Relaxed surfaces of Mg3B14C6N8 (P-3)

Miller indices refer to the conventional cell with roughly a = 4.9 Å, c = 13.8 Å. A slab's termination, or an adsorbate's site, needn't be the most stable one. Unless it was free, the lattice is the bulk crystal's, which may come from another functional.

A (0001) slab (14 B, 6 C, 3 Mg and 8 N atoms), relaxed in r2SCAN:
31
Lattice="4.9224 0 0 -2.4612 4.2629 0 0 0 24.8684" pbc="T T F"
N 1.23 0.711 7.157
N 3.691 0.71 7.157
B -0.001 1.421 7.16
B 2.461 1.421 7.159
N 0 2.842 7.162
N 2.462 2.842 7.157
B -1.23 3.553 7.16
B 1.231 3.552 7.16
B 3.281 0 10.612
B 0.82 1.421 10.612
B -1.641 2.842 10.612
C -0.82 1.422 10.746
C 1.64 2.842 10.746
C -0.82 4.262 10.746
Mg 0 0 12.434
Mg 2.461 1.421 12.434
Mg 0 2.842 12.435
C 3.281 0.001 14.123
C 0.821 1.421 14.123
C 3.281 2.841 14.123
B 1.641 0 14.256
B -0.821 1.421 14.256
B 1.641 2.842 14.256
B 1.23 0.711 17.708
B 3.691 0.71 17.708
N -0.001 1.421 17.712
N 2.461 1.421 17.707
B 0 2.842 17.709
B 2.462 2.842 17.708
N -1.23 3.553 17.712
N 1.231 3.552 17.712
